Relaxed structures: P21/c NdS2(100) on Fddd Ag2SeO4(011)

3 cells of NdS2(100) on 2 of Ag2SeO4(011), with [001] along [01-1]; the film is strained by +3.2% and −1.6% in the plane and −0.3% along its normal. The learned potential PET-MAD placed the film on the substrate, for up to three pairs of terminations. DFT then relaxed up to 6 Å on each side of the interface, with the rest of the substrate held and the rest of the film rigid, and the same atoms of each slab alone.

The interface (48 Ag, 36 Nd, 96 O, 72 S and 24 Se atoms), relaxed in r2SCAN+rVV10:
276
Lattice="0 8.2914 0 -11.9147 0 0 0 0 60.48" pbc="T T F"
O -11.446 3.708 6.592
O -5.488 3.708 6.592
O -10.926 7.856 6.591
O -4.968 7.856 6.591
Ag -8.976 0.35 7.102
Ag -3.019 0.35 7.102
Ag -7.431 4.503 7.107
Ag -1.473 4.503 7.107
O -6.975 1.056 7.663
O -1.018 1.056 7.663
O -9.439 5.207 7.653
O -3.482 5.207 7.653
Se -10.419 3.872 7.864
Se -4.462 3.872 7.864
Se -5.984 8.019 7.872
Se -0.027 8.019 7.872
O -9.441 2.545 8.02
O -3.484 2.545 8.02
O -6.957 6.689 8.038
O -1 6.689 8.038
O -11.268 4.029 9.292
O -5.31 4.029 9.292
O -11.082 8.184 9.292
O -5.125 8.184 9.292
Ag -7.37 2.665 9.389
Ag -1.412 2.665 9.389
Ag -9.035 6.81 9.389
Ag -3.078 6.81 9.389
Ag -10.407 1.816 10.452
Ag -4.45 1.816 10.452
Ag -5.975 5.958 10.453
Ag -0.018 5.958 10.453
O -8.386 0.468 10.599
O -2.429 0.468 10.599
O -7.998 4.615 10.599
O -2.041 4.615 10.599
O -6.511 1.95 11.788
O -0.554 1.95 11.788
O -9.872 6.096 11.788
O -3.914 6.096 11.788
Se -7.447 0.583 11.963
Se -1.489 0.583 11.963
Se -8.936 4.729 11.963
Se -2.979 4.729 11.963
O -9.872 3.361 12.138
O -3.914 3.361 12.138
O -6.511 7.507 12.138
O -0.554 7.507 12.138
O -8.383 0.706 13.337
O -2.425 0.706 13.337
O -8 4.852 13.337
O -2.043 4.852 13.337
Ag -5.957 3.542 13.439
Ag 0 3.542 13.439
Ag -10.425 7.688 13.439
Ag -4.468 7.688 13.439
Ag -8.936 2.66 14.537
Ag -2.979 2.66 14.537
Ag -7.447 6.806 14.537
Ag -1.489 6.806 14.537
O -10.979 1.351 14.639
O -5.022 1.351 14.639
O -11.361 5.497 14.639
O -5.404 5.497 14.639
O -6.893 2.841 15.837
O -0.936 2.841 15.837
O -9.49 6.987 15.837
O -3.532 6.987 15.837
Se -5.957 1.474 16.012
Se 0 1.474 16.012
Se -10.425 5.619 16.012
Se -4.468 5.619 16.012
O -6.893 0.106 16.187
O -0.936 0.106 16.187
O -9.49 4.252 16.187
O -3.532 4.252 16.187
O -10.979 1.597 17.386
O -5.022 1.597 17.386
O -11.361 5.742 17.386
O -5.404 5.742 17.386
Ag -8.936 0.287 17.488
Ag -2.979 0.287 17.488
Ag -7.447 4.433 17.488
Ag -1.489 4.433 17.488
Ag -10.425 3.551 18.586
Ag -4.468 3.551 18.586
Ag -5.957 7.697 18.586
Ag 0 7.697 18.586
O -8.383 2.241 18.688
O -2.425 2.241 18.688
O -8 6.387 18.688
O -2.043 6.387 18.688
O -6.511 3.732 19.886
O -0.554 3.732 19.886
O -9.872 7.878 19.886
O -3.914 7.878 19.886
Se -7.447 2.364 20.061
Se -1.489 2.364 20.061
Se -8.936 6.51 20.061
Se -2.979 6.51 20.061
O -6.511 0.997 20.236
O -0.554 0.997 20.236
O -9.872 5.143 20.236
O -3.914 5.143 20.236
O -8.383 2.487 21.434
O -2.425 2.487 21.434
O -8 6.633 21.434
O -2.043 6.633 21.434
Ag -10.425 1.178 21.537
Ag -4.468 1.178 21.537
Ag -5.957 5.324 21.537
Ag 0 5.324 21.537
Ag -7.447 0.296 22.634
Ag -1.489 0.296 22.634
Ag -8.936 4.441 22.634
Ag -2.979 4.441 22.634
O -10.979 3.132 22.737
O -5.022 3.132 22.737
O -11.361 7.278 22.737
O -5.404 7.278 22.737
O -9.49 0.477 23.935
O -3.532 0.477 23.935
O -6.893 4.623 23.935
O -0.936 4.623 23.935
Se -5.957 3.255 24.11
Se 0 3.255 24.11
Se -10.425 7.401 24.11
Se -4.468 7.401 24.11
O -6.893 1.888 24.285
O -0.936 1.888 24.285
O -9.49 6.033 24.285
O -3.532 6.033 24.285
O -4.977 3.326 25.442
O -5.453 7.469 25.438
Ag -2.843 2.279 25.519
O -10.969 3.371 25.475
Ag -7.589 6.396 25.549
O -11.366 7.516 25.478
Ag -1.517 6.303 25.644
Ag -8.908 2.138 25.655
Ag -6.028 0.981 26.667
Ag -11.738 1.216 26.713
Ag -4.352 5.12 26.675
Ag -10.53 5.356 26.706
O -8.347 0.144 26.858
O -2.04 4.295 26.85
O -3.666 1.215 27.433
O -6.707 5.321 27.426
O -8.885 3.641 27.585
O -1.499 7.809 27.575
O -6.408 2.717 28.026
O -3.982 6.899 27.99
Se -7.394 4.018 28.214
Se -2.988 8.19 28.204
O -1.032 2.325 28.363
Se -1.449 3.912 28.359
O -9.322 6.449 28.364
Se -8.924 8.04 28.369
O -10.338 0.585 28.677
O -0.04 4.76 28.657
Ag -4.386 2.678 29.223
Ag -5.983 6.792 29.217
O -7.73 0.149 29.46
Ag -10.504 2.966 29.461
O -2.639 4.31 29.455
Ag -11.818 7.131 29.458
O -2.914 0.283 29.794
O -7.466 4.428 29.798
S -9.321 2.426 31.52
S -5.237 2.369 31.471
S -5.136 6.514 31.47
S -1.055 6.571 31.524
S -1.159 2.388 31.557
S -9.215 6.531 31.559
Nd -7.112 0.217 32.008
Nd -3.263 4.365 32.015
Nd -3.005 0.307 32.177
Nd -7.37 4.45 32.18
Nd -10.97 0.268 32.397
Nd -11.318 4.415 32.399
S -8.681 0.471 34.38
S -4.799 0.469 34.403
S -7.537 2.272 34.438
S -5.571 4.614 34.403
S -1.689 4.617 34.383
S -2.834 6.419 34.439
S -0.856 0.463 34.506
S -3.6 2.238 34.452
S -9.515 4.608 34.507
S -6.769 6.384 34.451
S -11.499 2.212 34.551
S -10.786 6.358 34.551
Nd -9.314 2.413 36.695
Nd -5.343 2.413 36.695
Nd -1.371 2.413 36.695
Nd -8.999 6.56 36.693
Nd -5.027 6.56 36.693
Nd -1.056 6.56 36.693
S -11.09 0.298 37.418
S -7.118 0.298 37.418
S -3.147 0.298 37.418
S -11.195 4.443 37.417
S -7.223 4.443 37.417
S -3.252 4.443 37.417
S -9.213 2.385 39.579
S -5.241 2.385 39.579
S -1.27 2.385 39.579
S -9.1 6.53 39.578
S -5.129 6.53 39.578
S -1.157 6.53 39.578
Nd -10.988 0.269 40.302
Nd -7.017 0.269 40.302
Nd -3.045 0.269 40.302
Nd -11.297 4.413 40.3
Nd -7.325 4.413 40.3
Nd -3.354 4.413 40.3
S -8.762 0.461 42.523
S -4.79 0.461 42.523
S -0.819 0.461 42.523
S -11.535 2.223 42.55
S -7.563 2.223 42.55
S -3.592 2.223 42.55
S -9.552 4.607 42.523
S -5.581 4.607 42.523
S -1.609 4.607 42.523
S -10.75 6.37 42.552
S -6.779 6.37 42.552
S -2.807 6.37 42.552
Nd -9.314 2.415 44.772
Nd -5.343 2.415 44.772
Nd -1.371 2.415 44.772
Nd -8.999 6.562 44.77
Nd -5.027 6.562 44.77
Nd -1.056 6.562 44.77
S -11.09 0.301 45.495
S -7.118 0.301 45.495
S -3.147 0.301 45.495
S -11.195 4.446 45.494
S -7.223 4.446 45.494
S -3.252 4.446 45.494
S -9.213 2.387 47.656
S -5.241 2.387 47.656
S -1.27 2.387 47.656
S -9.1 6.533 47.655
S -5.129 6.533 47.655
S -1.157 6.533 47.655
Nd -10.988 0.271 48.379
Nd -7.017 0.271 48.379
Nd -3.045 0.271 48.379
Nd -11.297 4.416 48.378
Nd -7.325 4.416 48.378
Nd -3.354 4.416 48.378
S -8.768 0.448 50.657
S -4.797 0.448 50.657
S -0.825 0.448 50.657
S -11.553 2.2 50.695
S -7.582 2.2 50.695
S -3.61 2.2 50.695
S -9.547 4.596 50.657
S -5.576 4.596 50.657
S -1.604 4.596 50.657
S -10.737 6.346 50.696
S -6.765 6.346 50.696
S -2.794 6.346 50.696
Nd -9.355 2.382 52.938
Nd -5.383 2.382 52.938
Nd -1.412 2.382 52.938
Nd -8.962 6.529 52.937
Nd -4.99 6.529 52.937
Nd -1.019 6.529 52.937
S -11.063 0.241 53.755
S -7.091 0.241 53.755
S -3.12 0.241 53.755
S -11.227 4.385 53.751
S -7.255 4.385 53.751
S -3.284 4.385 53.751

The strained slab of P21/c NdS2(100) alone (36 Nd and 72 S atoms), relaxed in r2SCAN+rVV10:
108
Lattice="0 8.2914 0 -11.9147 0 0 0 0 35.84" pbc="T T F"
S -9.277 2.442 6.798
S -5.306 2.443 6.798
S -1.335 2.442 6.798
S -9.034 6.589 6.798
S -5.063 6.588 6.798
S -1.091 6.587 6.798
Nd -10.903 0.249 7.631
Nd -2.961 0.249 7.631
Nd -6.933 0.25 7.631
Nd -11.38 4.394 7.632
Nd -7.408 4.396 7.632
Nd -3.436 4.396 7.632
S -8.744 0.463 9.811
S -4.772 0.463 9.81
S -0.801 0.463 9.81
S -9.568 4.609 9.811
S -5.596 4.609 9.811
S -1.625 4.609 9.811
S -11.518 2.24 9.86
S -7.546 2.241 9.861
S -3.575 2.241 9.861
S -10.763 6.387 9.86
S -6.792 6.387 9.86
S -2.82 6.387 9.86
Nd -9.312 2.404 12.077
Nd -5.34 2.404 12.077
Nd -1.369 2.404 12.077
Nd -8.996 6.551 12.076
Nd -5.025 6.551 12.076
Nd -1.053 6.551 12.076
S -11.088 0.29 12.801
S -7.116 0.29 12.801
S -3.144 0.29 12.801
S -11.193 4.434 12.8
S -7.221 4.434 12.8
S -3.25 4.434 12.8
S -9.21 2.376 14.962
S -5.239 2.376 14.962
S -1.267 2.376 14.962
S -9.098 6.522 14.961
S -5.126 6.522 14.961
S -1.155 6.522 14.961
Nd -10.986 0.26 15.684
Nd -7.014 0.26 15.684
Nd -3.043 0.26 15.684
Nd -11.294 4.405 15.683
Nd -7.323 4.405 15.683
Nd -3.351 4.405 15.683
S -8.76 0.452 17.906
S -4.788 0.452 17.906
S -0.817 0.452 17.906
S -11.533 2.215 17.932
S -7.561 2.215 17.932
S -3.589 2.215 17.932
S -9.55 4.599 17.906
S -5.578 4.599 17.906
S -1.607 4.599 17.906
S -10.748 6.361 17.935
S -6.776 6.361 17.935
S -2.805 6.361 17.935
Nd -9.312 2.407 20.154
Nd -5.34 2.407 20.154
Nd -1.369 2.407 20.154
Nd -8.996 6.554 20.153
Nd -5.025 6.554 20.153
Nd -1.053 6.554 20.153
S -11.088 0.293 20.878
S -7.116 0.293 20.878
S -3.144 0.293 20.878
S -11.193 4.437 20.877
S -7.221 4.437 20.877
S -3.25 4.437 20.877
S -9.21 2.379 23.039
S -5.239 2.379 23.039
S -1.267 2.379 23.039
S -9.098 6.524 23.038
S -5.126 6.524 23.038
S -1.155 6.524 23.038
Nd -10.986 0.263 23.762
Nd -7.014 0.263 23.762
Nd -3.043 0.263 23.762
Nd -11.294 4.407 23.76
Nd -7.323 4.407 23.76
Nd -3.351 4.407 23.76
S -8.766 0.439 26.039
S -4.794 0.439 26.039
S -0.823 0.439 26.039
S -9.545 4.587 26.039
S -5.573 4.587 26.039
S -1.602 4.587 26.039
S -11.551 2.192 26.077
S -7.58 2.192 26.077
S -3.608 2.192 26.077
S -10.734 6.338 26.079
S -6.763 6.338 26.079
S -2.791 6.338 26.079
Nd -9.352 2.373 28.321
Nd -5.381 2.373 28.321
Nd -1.409 2.373 28.321
Nd -8.959 6.52 28.32
Nd -4.988 6.52 28.32
Nd -1.016 6.52 28.32
S -11.06 0.232 29.137
S -7.089 0.232 29.137
S -3.117 0.232 29.137
S -11.224 4.376 29.133
S -7.253 4.376 29.133
S -3.281 4.376 29.133
